Relaxed point defects in Cu9SbAs2S12 (I-42m)

Each is one defect in a periodic cell, named by the atoms that it adds and removes. Nearby atoms may have rearranged, and its site needn't be the most stable one. Unless it was free, the lattice is the bulk crystal's, which may come from another functional.

Cu in place of one Sb atom (As8Cu37S48Sb3, charge -4), relaxed in r2SCAN:
96
Lattice="0 10.5899 0 10.5899 5.295 0 2.6475 -2.6475 -15.8647" pbc="T T T"
Cu 5.296 5.301 -15.859
Cu 2.71 2.718 -15.8
Cu 7.878 7.895 -15.801
S 6.674 1.408 -14.459
S 4.003 4.012 -14.528
S 6.595 6.59 -14.529
S 3.907 -1.405 -14.448
S 9.175 3.913 -14.445
S 11.982 6.7 -14.45
S 9.182 9.198 -14.448
S 12.003 11.992 -14.448
Cu 10.583 2.648 -13.158
Cu 5.223 2.684 -13.215
Cu 2.693 5.249 -13.208
Cu 7.882 5.345 -13.202
Cu 5.346 7.886 -13.206
Cu 2.648 0.014 -13.141
Cu 10.576 7.936 -13.135
Cu 7.927 10.607 -13.146
S 3.997 1.32 -11.865
S 6.604 3.976 -11.921
S 11.899 3.987 -11.879
S 3.988 6.597 -11.926
S 9.259 6.595 -11.865
S 6.582 9.287 -11.883
S 11.904 9.297 -11.883
S 9.27 11.905 -11.873
As 2.638 2.648 -10.567
As 7.928 2.663 -10.564
Cu 5.287 5.286 -10.576
As 2.669 7.934 -10.566
As 7.93 7.949 -10.566
Cu 10.59 5.285 -10.538
Cu 5.281 10.578 -10.527
Cu 10.58 10.593 -10.542
S 6.636 1.329 -9.224
S 3.968 3.967 -9.247
S 9.266 3.966 -9.22
S 6.62 6.603 -9.238
S 11.909 6.62 -9.22
S 3.974 9.262 -9.192
S 9.276 9.256 -9.224
S 11.926 11.922 -9.228
Cu 2.636 -0.01 -7.929
Cu 5.298 2.657 -7.936
Cu 2.656 5.291 -7.93
Cu 7.946 5.287 -7.926
Cu 5.307 7.934 -7.93
Cu 10.589 7.945 -7.923
Cu 7.953 10.574 -7.939
Cu 10.597 13.244 -7.928
S 3.962 1.341 -6.669
S 1.333 3.965 -6.653
S 6.616 3.972 -6.652
S 9.262 11.921 -6.654
S 3.985 6.615 -6.627
S 9.28 6.608 -6.649
S 1.333 9.258 -6.628
S 6.63 9.264 -6.646
Cu 2.657 2.646 -5.327
Cu 7.933 2.645 -5.335
As 5.299 5.296 -5.283
As 10.596 5.28 -5.278
Cu 2.657 7.941 -5.303
Cu 7.958 7.932 -5.34
As 5.284 10.59 -5.32
As 10.607 10.601 -5.319
S 1.369 1.333 -3.989
S 9.24 3.923 -3.974
S 3.93 3.972 -3.979
S 1.344 6.623 -3.967
S 6.645 6.663 -3.979
S 3.984 9.253 -3.961
S 9.268 9.254 -4.002
S 6.638 11.921 -3.99
Cu 5.303 2.66 -2.728
Cu 7.953 5.299 -2.723
Cu 2.691 5.358 -2.659
Cu 5.257 7.888 -2.657
Cu 10.6 7.928 -2.723
Cu 2.615 10.531 -2.687
Cu 7.96 10.593 -2.71
Cu 10.667 13.289 -2.695
S 1.252 4.055 -1.416
S 6.522 4.075 -1.397
S 9.37 6.525 -1.396
S 3.914 6.678 -1.357
S 1.382 9.22 -1.368
S 6.533 9.353 -1.427
S 4.044 11.84 -1.419
S 9.367 11.857 -1.435
Cu 5.209 5.397 -0.069
Cu 0.095 10.499 -0.078
Sb 2.644 2.644 -0.002
Sb 7.936 7.94 -0.007
Sb 7.95 13.245 -0.006

Cu in place of one Sb atom (As8Cu37S48Sb3, charge -1, atomic moments summing to 0.9 μB), loosely relaxed in r2SCAN:
96
Lattice="0 10.5899 0 10.5899 5.295 0 2.6475 -2.6475 -15.8647" pbc="T T T"
Cu 2.732 2.726 -15.814
Cu 7.868 7.893 -15.831
S 4.023 4.024 -14.54
S 6.6 6.59 -14.516
S 11.991 6.707 -14.459
S 9.194 9.2 -14.455
S 3.931 -1.398 -14.44
S 6.662 1.405 -14.449
S 9.181 3.932 -14.444
S 12 11.962 -14.434
Cu 10.585 2.647 -13.171
Cu 5.208 2.69 -13.203
Cu 2.714 5.221 -13.196
Cu 7.886 5.359 -13.179
Cu 5.374 7.887 -13.182
Cu 2.645 0.01 -13.147
Cu 10.583 7.937 -13.135
Cu 7.937 10.603 -13.149
S 3.985 1.323 -11.856
S 6.615 3.965 -11.896
S 11.914 3.974 -11.859
S 3.977 6.618 -11.903
S 11.922 9.277 -11.86
S 9.26 11.921 -11.857
S 9.266 6.612 -11.846
S 6.614 9.279 -11.845
As 2.657 2.655 -10.566
As 7.932 2.666 -10.562
Cu 5.288 5.29 -10.557
As 2.655 7.924 -10.569
As 7.937 7.943 -10.568
Cu 10.592 5.278 -10.507
Cu 5.284 10.578 -10.503
Cu 10.578 10.58 -10.523
S 6.647 1.352 -9.224
S 3.956 3.959 -9.231
S 9.252 3.954 -9.211
S 6.636 6.64 -9.238
S 11.944 6.655 -9.235
S 3.938 9.239 -9.212
S 9.242 9.229 -9.225
S 11.926 11.932 -9.226
Cu 2.638 -0.002 -7.931
Cu 5.3 2.658 -7.931
Cu 2.645 5.295 -7.929
Cu 7.934 5.29 -7.935
Cu 5.295 7.944 -7.933
Cu 10.589 7.937 -7.93
Cu 7.944 10.575 -7.94
Cu 10.597 13.243 -7.925
S 1.316 3.972 -6.652
S 9.273 11.897 -6.661
S 3.996 1.306 -6.649
S 6.6 3.998 -6.629
S 3.982 6.613 -6.628
S 9.293 6.586 -6.633
S 1.318 9.28 -6.623
S 6.614 9.272 -6.646
Cu 7.944 2.632 -5.353
Cu 2.654 2.637 -5.35
As 5.282 5.3 -5.305
As 10.597 5.284 -5.3
Cu 2.653 7.937 -5.29
Cu 7.95 7.932 -5.343
As 5.299 10.584 -5.316
As 10.603 10.598 -5.32
S 1.329 1.316 -4.014
S 3.956 3.981 -4.007
S 9.261 3.962 -4.009
S 1.313 6.619 -3.958
S 6.613 6.623 -4.002
S 3.993 9.285 -3.973
S 9.274 9.27 -4.01
S 6.618 11.914 -4.002
Cu 5.292 2.646 -2.724
Cu 7.954 5.3 -2.729
Cu 2.714 5.363 -2.687
Cu 5.257 7.887 -2.678
Cu 10.597 7.939 -2.728
Cu 2.581 10.531 -2.704
Cu 7.953 10.595 -2.717
Cu 10.637 13.302 -2.691
S 1.275 4.05 -1.433
S 6.528 4.065 -1.417
S 9.369 6.524 -1.413
S 3.92 6.673 -1.364
S 1.373 9.211 -1.37
S 6.561 9.319 -1.412
S 4.012 11.839 -1.435
S 9.333 11.876 -1.415
Cu 5.22 5.38 -0.068
Cu 0.083 10.499 -0.06
Sb 2.646 2.648 -0.006
Sb 7.963 7.929 -0.005
Cu 2.671 7.966 -0.006
Sb 7.934 13.258 -0.003

Cu in place of one As atom (As7Cu37S48Sb4, charge -1, atomic moments summing to 0.8 μB), loosely relaxed in r2SCAN:
96
Lattice="0 10.5899 0 10.5899 5.295 0 2.6475 -2.6475 -15.8647" pbc="T T T"
Cu 2.651 2.659 -15.861
Cu 7.944 2.657 -15.86
Sb 10.595 5.283 -15.857
Cu 2.644 7.943 -15.801
S 3.915 -1.373 -14.371
S 6.675 1.381 -14.432
S 3.901 3.917 -14.421
S 9.193 3.911 -14.415
S 6.686 6.693 -14.437
S 11.975 6.685 -14.432
S 9.21 9.226 -14.421
S 11.964 11.972 -14.361
Cu 2.584 -0.025 -13.099
Cu 5.287 2.633 -13.131
Cu 10.592 2.692 -13.087
Cu 2.683 5.32 -13.075
Cu 7.93 5.306 -13.129
Cu 5.277 7.884 -13.107
Cu 10.579 7.934 -13.131
Cu 7.931 10.603 -13.12
S 3.97 1.305 -11.843
S 11.93 3.942 -11.821
S 6.598 3.984 -11.829
S 3.948 6.642 -11.818
S 9.273 6.599 -11.825
S 6.6 9.267 -11.838
S 11.91 9.257 -11.846
S 9.272 11.908 -11.829
As 7.959 2.659 -10.551
Cu 10.62 5.243 -10.568
Cu 5.221 5.299 -10.566
As 7.909 7.918 -10.552
As 2.643 2.631 -10.549
Cu 2.645 7.938 -10.504
Cu 5.271 10.561 -10.476
Cu 10.595 10.565 -10.478
S 11.906 11.896 -9.271
S 6.657 1.35 -9.247
S 9.281 3.941 -9.217
S 3.925 3.952 -9.219
S 6.596 6.62 -9.227
S 11.938 6.618 -9.227
S 9.221 9.222 -9.242
S 3.972 9.253 -9.246
Cu 2.697 -0.027 -7.964
Cu 5.3 2.648 -7.952
Cu 2.579 5.304 -7.965
Cu 7.942 5.283 -7.97
Cu 5.281 7.982 -7.959
Cu 10.613 13.157 -7.968
Cu 10.586 7.938 -7.944
Cu 7.937 10.577 -7.935
S 6.599 3.985 -6.663
S 3.982 6.6 -6.698
S 9.286 6.59 -6.661
S 1.315 9.262 -6.713
S 3.989 1.325 -6.643
S 1.31 3.96 -6.641
S 6.611 9.278 -6.635
S 9.269 11.892 -6.642
As 10.609 5.27 -5.351
Cu 2.659 7.951 -5.382
Cu 2.647 2.631 -5.33
Cu 7.939 2.645 -5.349
As 5.29 5.312 -5.349
Cu 7.964 7.931 -5.347
As 5.295 10.597 -5.338
As 10.603 10.592 -5.337
S 1.313 1.305 -4.017
S 3.985 3.987 -4.033
S 9.273 3.974 -4.03
S 1.335 6.624 -4.038
S 6.624 6.621 -4.025
S 3.98 9.271 -4.04
S 9.282 9.281 -4.03
S 6.615 11.904 -4.019
Cu 5.309 2.66 -2.744
Cu 2.664 5.303 -2.737
Cu 7.957 5.3 -2.738
Cu 5.304 7.947 -2.742
Cu 10.596 7.943 -2.737
Cu 2.661 10.589 -2.734
Cu 7.952 10.591 -2.733
Cu 10.61 13.253 -2.738
S 9.345 11.853 -1.451
S 1.271 4.045 -1.444
S 6.555 4.05 -1.443
S 4.043 6.571 -1.438
S 9.345 6.553 -1.419
S 6.569 9.328 -1.427
S 1.263 9.351 -1.414
S 4.049 11.862 -1.446
Sb 2.634 2.632 -0.004
Sb 2.639 7.944 0
Cu 5.305 10.615 0
Sb 7.965 13.254 -0.006

Sb in place of one S atom (As8Cu36S47Sb5, charge -1), loosely relaxed in r2SCAN:
96
Lattice="0 10.5899 0 10.5899 5.295 0 2.6475 -2.6475 -15.8647" pbc="T T T"
Cu 7.941 7.929 -15.856
Cu 13.227 7.931 -15.85
S 6.669 1.38 -14.462
S 11.953 11.954 -14.469
S 3.895 -1.389 -14.436
S 3.902 3.907 -14.441
S 9.199 3.916 -14.431
S 6.656 6.673 -14.438
S 11.955 6.658 -14.436
S 9.2 9.208 -14.439
Cu 10.572 2.6 -13.164
Cu 2.579 5.263 -13.159
Cu 7.913 10.605 -13.151
Cu 2.619 -0.025 -13.131
Cu 5.3 2.638 -13.148
Cu 7.93 5.304 -13.138
Cu 5.24 7.897 -13.134
Cu 10.575 7.924 -13.147
S 3.952 1.332 -11.907
S 11.877 3.93 -11.894
S 6.624 3.962 -11.854
S 3.919 6.561 -11.885
S 11.891 9.239 -11.857
S 6.593 9.253 -11.932
S 9.256 11.892 -11.881
S 9.239 6.629 -11.847
Cu 5.401 0.101 -10.656
As 2.65 2.663 -10.562
As 7.996 2.679 -10.557
Cu 5.268 5.278 -10.553
Cu 10.59 5.262 -10.569
As 2.597 7.891 -10.569
As 7.921 7.946 -10.561
Cu 10.541 10.56 -10.544
S 6.662 1.387 -9.268
S 6.677 6.552 -9.266
S 11.861 6.681 -9.287
S 11.883 11.878 -9.268
S 3.947 3.961 -9.219
S 9.298 3.971 -9.211
S 9.227 9.237 -9.228
Sb 4.079 9.37 -8.987
Cu 7.969 10.65 -7.966
Cu 5.31 2.668 -7.945
Cu 2.666 5.346 -7.931
Cu 7.967 5.272 -7.911
Cu 10.589 7.965 -7.918
Cu 10.639 13.246 -7.936
Cu 2.49 0.281 -7.775
Cu 5.594 7.808 -7.768
S 1.326 4.013 -6.66
S 4.052 6.635 -6.676
S 1.339 9.328 -6.665
S 4.007 1.425 -6.585
S 6.622 3.975 -6.643
S 9.295 6.601 -6.639
S 6.738 9.329 -6.575
S 9.313 11.929 -6.645
Cu 2.663 7.936 -5.387
Cu 2.572 2.648 -5.297
Cu 7.929 2.626 -5.347
As 5.271 5.247 -5.289
As 10.547 5.246 -5.284
Cu 7.966 7.876 -5.292
As 5.294 10.587 -5.308
As 10.601 10.594 -5.33
S 1.294 1.287 -4
S 3.95 3.917 -3.968
S 9.216 3.924 -3.977
S 1.348 6.625 -4.045
S 6.61 6.601 -3.996
S 3.967 9.251 -4.024
S 9.29 9.268 -4.025
S 6.63 11.886 -4.017
Cu 5.313 2.607 -2.731
Cu 2.652 5.297 -2.734
Cu 7.941 5.286 -2.718
Cu 5.289 7.936 -2.729
Cu 10.587 7.931 -2.731
Cu 2.66 10.576 -2.731
Cu 7.961 10.575 -2.732
Cu 10.604 13.214 -2.734
S 6.549 9.334 -1.452
S 1.245 4.036 -1.446
S 6.536 4.028 -1.431
S 4.024 6.553 -1.446
S 9.318 6.554 -1.43
S 1.255 9.323 -1.445
S 4.035 11.831 -1.43
S 9.34 11.826 -1.445
Cu 0.002 0.001 -0.001
Sb 2.63 2.634 -0.02
Cu 5.296 5.321 0.002
Sb 2.634 7.94 -0.009
Sb 7.924 7.943 -0.013
Sb 7.933 13.214 -0.032

Sb in place of one Cu atom (As8Cu35S48Sb5, charge +2), loosely relaxed in r2SCAN:
96
Lattice="0 10.5899 0 10.5899 5.295 0 2.6475 -2.6475 -15.8647" pbc="T T T"
Cu 7.953 2.66 -15.855
Cu 2.689 2.652 -15.833
Sb 10.62 5.297 -15.827
S 6.674 6.682 -14.458
S 9.207 9.253 -14.46
S 11.947 12.045 -14.481
S 3.915 -1.35 -14.436
S 6.67 1.389 -14.444
S 3.944 3.946 -14.436
S 9.204 3.938 -14.43
S 11.973 6.707 -14.411
Cu 2.661 5.38 -13.235
Cu 5.311 7.958 -13.163
Cu 2.652 0.03 -13.129
Cu 5.299 2.64 -13.137
Cu 10.582 2.68 -13.123
Cu 7.93 5.317 -13.14
Cu 10.588 8.009 -13.143
Cu 7.945 10.626 -13.145
S 6.654 3.957 -11.85
S 3.995 6.626 -11.901
S 9.224 6.686 -11.898
S 6.646 9.281 -11.895
S 11.908 9.407 -11.941
S 9.26 11.944 -11.852
S 3.966 1.361 -11.844
S 11.946 3.986 -11.847
As 2.676 2.851 -10.682
Cu 5.387 0.072 -10.566
Cu 5.366 5.334 -10.564
Cu 10.546 5.318 -10.605
As 2.686 7.9 -10.601
As 7.932 7.974 -10.551
As 7.966 2.661 -10.536
Cu 10.582 10.647 -10.508
S 11.665 7.102 -9.529
S 3.932 4.085 -9.302
S 4.245 9.111 -9.321
S 6.638 1.397 -9.201
S 9.279 3.963 -9.22
S 6.699 6.62 -9.219
S 9.177 9.336 -9.233
S 11.957 11.975 -9.202
Sb 2.246 -0.166 -8.275
Cu 5.148 2.65 -8.032
Cu 7.917 5.201 -7.901
Cu 2.639 5.315 -7.913
Cu 7.864 10.606 -7.892
Cu 10.556 13.201 -7.898
Cu 5.423 7.897 -7.824
Cu 10.418 8.076 -7.839
S 3.651 1.334 -6.968
S 6.538 3.876 -6.672
S 9.294 6.532 -6.664
S 1.273 4.036 -6.621
S 4.048 6.542 -6.612
S 9.244 11.88 -6.603
S 6.667 9.247 -6.522
S 1.195 9.015 -6.26
Cu 2.576 2.574 -5.398
Cu 7.882 2.615 -5.298
As 5.321 5.207 -5.311
Cu 8.022 7.85 -5.304
As 5.322 10.574 -5.269
As 10.575 10.591 -5.305
As 10.549 5.27 -5.199
Cu 2.814 7.799 -5.18
S 3.967 3.871 -4.07
S 1.352 1.275 -3.971
S 9.232 3.934 -3.962
S 1.322 6.532 -3.96
S 6.633 6.564 -4.013
S 9.293 9.231 -4.001
S 4.089 9.203 -3.922
S 6.718 11.802 -3.931
Cu 5.343 2.588 -2.799
Cu 2.677 5.192 -2.741
Cu 7.945 5.278 -2.706
Cu 5.377 7.846 -2.652
Cu 10.613 7.907 -2.727
Cu 2.718 10.552 -2.729
Cu 10.607 13.209 -2.728
Cu 8.052 10.53 -2.637
S 1.272 4.004 -1.405
S 6.535 4.015 -1.423
S 4.018 6.504 -1.435
S 9.316 6.566 -1.428
S 1.275 9.323 -1.433
S 6.591 9.301 -1.405
S 4.054 11.859 -1.438
S 9.371 11.859 -1.392
Cu 0.03 0.027 -0.02
Sb 2.671 2.633 0
Sb 2.662 7.944 -0.025
Cu 5.311 10.601 -0.005
Sb 7.948 13.265 -0.012

As in place of one S atom (As9Cu36S47Sb4, charge -1), relaxed in r2SCAN:
96
Lattice="0 10.5899 0 10.5899 5.295 0 2.6475 -2.6475 -15.8647" pbc="T T T"
Sb 10.62 5.339 -15.856
Cu 7.993 2.643 -15.837
Cu 13.232 2.696 -15.84
S 3.934 -1.352 -14.434
S 6.688 1.418 -14.393
S 3.918 3.944 -14.44
S 9.236 3.947 -14.432
S 6.685 6.69 -14.449
S 12.005 6.704 -14.407
S 9.197 9.212 -14.447
S 11.963 11.977 -14.434
Cu 2.651 0.01 -13.124
Cu 10.586 2.642 -13.131
Cu 5.275 2.66 -13.123
Cu 2.64 5.315 -13.128
Cu 7.936 5.315 -13.133
Cu 5.297 7.935 -13.136
Cu 10.579 7.941 -13.133
Cu 7.942 10.602 -13.126
S 6.619 3.985 -11.855
S 11.92 9.265 -11.853
S 3.978 1.325 -11.834
S 11.919 3.97 -11.847
S 3.975 6.621 -11.843
S 9.269 6.617 -11.847
S 6.632 9.258 -11.842
S 9.271 11.916 -11.831
As 7.935 2.65 -10.558
As 2.653 7.943 -10.553
As 2.648 2.647 -10.546
Cu 5.291 5.27 -10.505
Cu 10.584 5.285 -10.509
As 7.95 7.939 -10.547
Cu 5.296 10.573 -10.508
Cu 10.591 10.564 -10.506
S 6.645 1.352 -9.229
S 3.942 3.944 -9.213
S 9.243 3.936 -9.225
S 6.641 6.649 -9.231
S 11.939 6.643 -9.229
S 3.948 9.24 -9.219
S 9.236 9.246 -9.214
S 11.939 11.936 -9.232
Cu 7.951 5.297 -7.96
Cu 2.671 0.022 -7.935
Cu 5.313 2.649 -7.936
Cu 2.636 5.289 -7.933
Cu 10.593 7.946 -7.937
Cu 5.299 7.951 -7.931
Cu 7.938 10.604 -7.927
Cu 10.603 13.242 -7.938
S 6.601 4.008 -6.658
S 3.992 6.595 -6.678
S 9.293 6.593 -6.651
S 1.318 9.291 -6.68
S 6.605 9.296 -6.662
S 9.292 11.904 -6.668
S 4.02 1.312 -6.648
S 1.297 3.991 -6.64
Cu 2.675 2.654 -5.364
Cu 7.957 2.655 -5.37
Cu 2.626 7.904 -5.382
Cu 7.95 7.965 -5.371
As 5.292 5.288 -5.337
As 10.599 5.29 -5.343
As 5.265 10.554 -5.282
As 10.56 10.575 -5.324
S 1.281 1.359 -4.065
S 1.314 6.584 -4.054
S 6.662 6.563 -4.069
S 6.626 11.916 -4.068
S 3.991 3.972 -4.023
S 9.286 3.972 -4.044
S 9.251 9.263 -4.015
As 3.897 9.191 -3.893
Cu 10.585 13.201 -2.764
Cu 5.297 2.606 -2.736
Cu 2.656 5.289 -2.739
Cu 7.954 5.269 -2.73
Cu 5.372 7.834 -2.727
Cu 10.578 7.937 -2.722
Cu 2.513 10.635 -2.709
Cu 7.918 10.588 -2.743
S 6.539 9.288 -1.465
S 3.981 11.814 -1.486
S 1.261 4.028 -1.435
S 6.552 4.01 -1.445
S 4.042 6.509 -1.413
S 9.312 6.554 -1.437
S 1.197 9.307 -1.409
S 9.31 11.839 -1.439
Sb 2.689 2.676 0.001
Cu 0.018 5.308 0.001
Sb 2.663 7.952 -0.011
Cu 5.299 10.612 -0.038
Sb 7.945 13.235 -0.005

As in place of one Cu atom (As9Cu35S48Sb4, charge +2), loosely relaxed in r2SCAN:
96
Lattice="0 10.5899 0 10.5899 5.295 0 2.6475 -2.6475 -15.8647" pbc="T T T"
Sb 5.267 5.279 -15.862
S 11.643 6.952 -14.728
S 3.954 -1.632 -14.542
S 9.053 3.943 -14.505
S 6.594 1.392 -14.383
S 3.885 3.912 -14.403
S 6.648 6.691 -14.44
S 9.131 9.28 -14.443
S 11.965 11.942 -14.403
As 2.649 0.27 -13.426
Cu 10.536 2.719 -13.303
Cu 2.653 5.318 -13.056
Cu 7.908 5.342 -13.125
Cu 10.493 8.062 -13.088
Cu 7.937 10.678 -13.089
Cu 5.266 2.672 -13.048
Cu 5.29 7.894 -13.043
S 11.779 4.391 -12.314
S 9.362 11.971 -11.863
S 6.671 3.97 -11.816
S 9.211 6.68 -11.833
S 6.626 9.294 -11.825
S 11.929 9.255 -11.815
S 4.019 6.555 -11.72
S 4.112 1.439 -11.524
Cu 10.641 5.387 -10.576
As 8.017 2.648 -10.541
As 2.641 7.912 -10.495
As 7.919 7.956 -10.524
Cu 10.639 10.62 -10.501
As 2.644 2.705 -10.412
Cu 5.357 5.228 -10.44
Cu 5.354 10.5 -10.363
S 9.371 3.962 -9.268
S 6.718 1.362 -9.182
S 6.677 6.601 -9.178
S 11.961 6.61 -9.171
S 9.264 9.246 -9.241
S 3.968 3.996 -9.113
S 4.028 9.118 -9.123
S 12.023 11.827 -9.12
Cu 10.645 13.194 -7.955
Cu 2.688 -0.075 -7.945
Cu 5.338 2.64 -7.926
Cu 8.024 5.229 -7.943
Cu 10.578 7.931 -7.942
Cu 7.976 10.557 -7.922
Cu 2.66 5.231 -7.767
Cu 5.399 7.878 -7.838
S 4.006 1.289 -6.661
S 1.275 3.918 -6.599
S 6.632 3.983 -6.647
S 4.024 6.589 -6.601
S 9.288 6.599 -6.632
S 1.311 9.265 -6.644
S 6.655 9.283 -6.604
S 9.301 11.892 -6.638
Cu 7.952 2.638 -5.362
Cu 2.663 2.594 -5.348
As 5.316 5.261 -5.303
As 10.595 5.28 -5.339
Cu 2.638 7.914 -5.348
Cu 7.955 7.906 -5.3
As 5.307 10.585 -5.332
As 10.582 10.57 -5.319
S 3.957 9.279 -4.058
S 1.319 1.296 -4.026
S 3.979 3.948 -4.025
S 9.271 3.978 -4.048
S 1.322 6.578 -4.027
S 6.603 6.592 -4.002
S 9.27 9.268 -4.005
S 6.616 11.905 -4.037
Cu 5.242 7.915 -2.786
Cu 10.6 7.917 -2.754
Cu 10.604 13.235 -2.809
Cu 5.311 2.628 -2.746
Cu 2.641 5.257 -2.741
Cu 7.955 5.279 -2.738
Cu 2.659 10.585 -2.741
Cu 7.942 10.595 -2.743
S 3.989 6.552 -1.452
S 9.322 6.55 -1.453
S 1.275 9.288 -1.487
S 6.489 9.344 -1.514
S 4.036 11.845 -1.455
S 9.301 11.917 -1.504
S 1.247 4.015 -1.426
S 6.545 4.036 -1.435
Cu 0.019 5.404 -0.093
Sb 7.785 7.898 -0.118
Cu 10.512 15.761 -0.084
Sb 2.654 2.623 -0.016
Cu 5.206 5.234 -0.015
Cu 5.281 10.589 0.001
Sb 7.922 13.25 -0.006

As in place of one Sb atom (As9Cu36S48Sb3, charge -1, atomic moments summing to 0.7 μB), loosely relaxed in r2SCAN:
96
Lattice="0 10.5899 0 10.5899 5.295 0 2.6475 -2.6475 -15.8647" pbc="T T T"
Sb 5.298 0.009 -15.862
Sb 10.617 5.303 -15.862
Cu 7.916 7.905 -15.861
S 3.99 3.999 -14.525
S 6.596 6.599 -14.52
S 3.909 -1.386 -14.428
S 6.688 1.406 -14.433
S 9.211 3.929 -14.424
S 12.001 6.714 -14.434
S 9.174 9.183 -14.434
S 11.97 11.974 -14.433
Cu 5.282 2.683 -13.165
Cu 2.675 5.295 -13.162
Cu 7.901 5.319 -13.153
Cu 5.302 7.901 -13.164
Cu 2.644 0.015 -13.129
Cu 10.582 2.639 -13.127
Cu 10.579 7.935 -13.126
Cu 7.935 10.601 -13.13
S 3.98 1.342 -11.869
S 6.613 3.979 -11.852
S 11.914 3.973 -11.861
S 9.247 6.608 -11.864
S 6.606 9.253 -11.875
S 11.922 9.277 -11.877
S 3.973 6.611 -11.846
S 9.262 11.907 -11.845
As 2.644 2.649 -10.557
As 7.932 7.941 -10.554
As 7.934 2.645 -10.549
Cu 5.288 5.278 -10.506
Cu 10.579 5.287 -10.53
As 2.648 7.942 -10.55
Cu 5.288 10.58 -10.535
Cu 10.593 10.573 -10.519
S 6.632 1.326 -9.227
S 3.95 3.946 -9.217
S 9.25 3.95 -9.226
S 6.637 6.624 -9.223
S 11.929 6.626 -9.235
S 9.252 9.241 -9.228
S 3.955 9.253 -9.223
S 11.931 11.924 -9.225
Cu 2.646 -0.003 -7.926
Cu 5.302 2.648 -7.932
Cu 2.643 5.283 -7.927
Cu 7.944 5.28 -7.927
Cu 5.302 7.948 -7.937
Cu 10.598 7.944 -7.932
Cu 7.944 10.573 -7.93
Cu 10.593 13.24 -7.933
S 3.994 6.601 -6.659
S 9.283 11.896 -6.651
S 3.985 1.316 -6.644
S 1.311 3.976 -6.635
S 6.602 3.983 -6.636
S 9.283 6.603 -6.648
S 1.304 9.281 -6.646
S 6.602 9.277 -6.638
Cu 2.66 7.942 -5.363
Cu 2.657 2.645 -5.323
Cu 7.961 2.653 -5.343
As 5.291 5.298 -5.315
As 10.595 5.298 -5.316
Cu 7.944 7.928 -5.34
As 5.294 10.595 -5.319
As 10.594 10.593 -5.32
S 1.339 1.296 -4.004
S 3.964 4.002 -3.998
S 9.296 3.966 -4.008
S 1.325 6.628 -4.032
S 6.603 6.618 -4.006
S 3.98 9.262 -4.027
S 9.278 9.262 -4.027
S 6.619 11.917 -4.023
Cu 5.302 2.659 -2.736
Cu 2.655 5.345 -2.697
Cu 7.961 5.298 -2.741
Cu 5.275 7.929 -2.704
Cu 10.603 7.935 -2.741
Cu 2.654 10.554 -2.7
Cu 7.958 10.593 -2.744
Cu 10.638 13.255 -2.698
S 6.57 9.326 -1.452
S 1.261 4.044 -1.449
S 6.537 4.073 -1.445
S 9.358 6.536 -1.44
S 3.953 6.647 -1.353
S 1.351 9.254 -1.353
S 4.04 11.849 -1.444
S 9.324 11.869 -1.448
Cu 0.03 5.341 -0.002
Cu 5.279 5.351 -0.003
As 2.65 7.952 0
Cu 0.036 10.563 -0.003
Sb 7.914 13.248 0
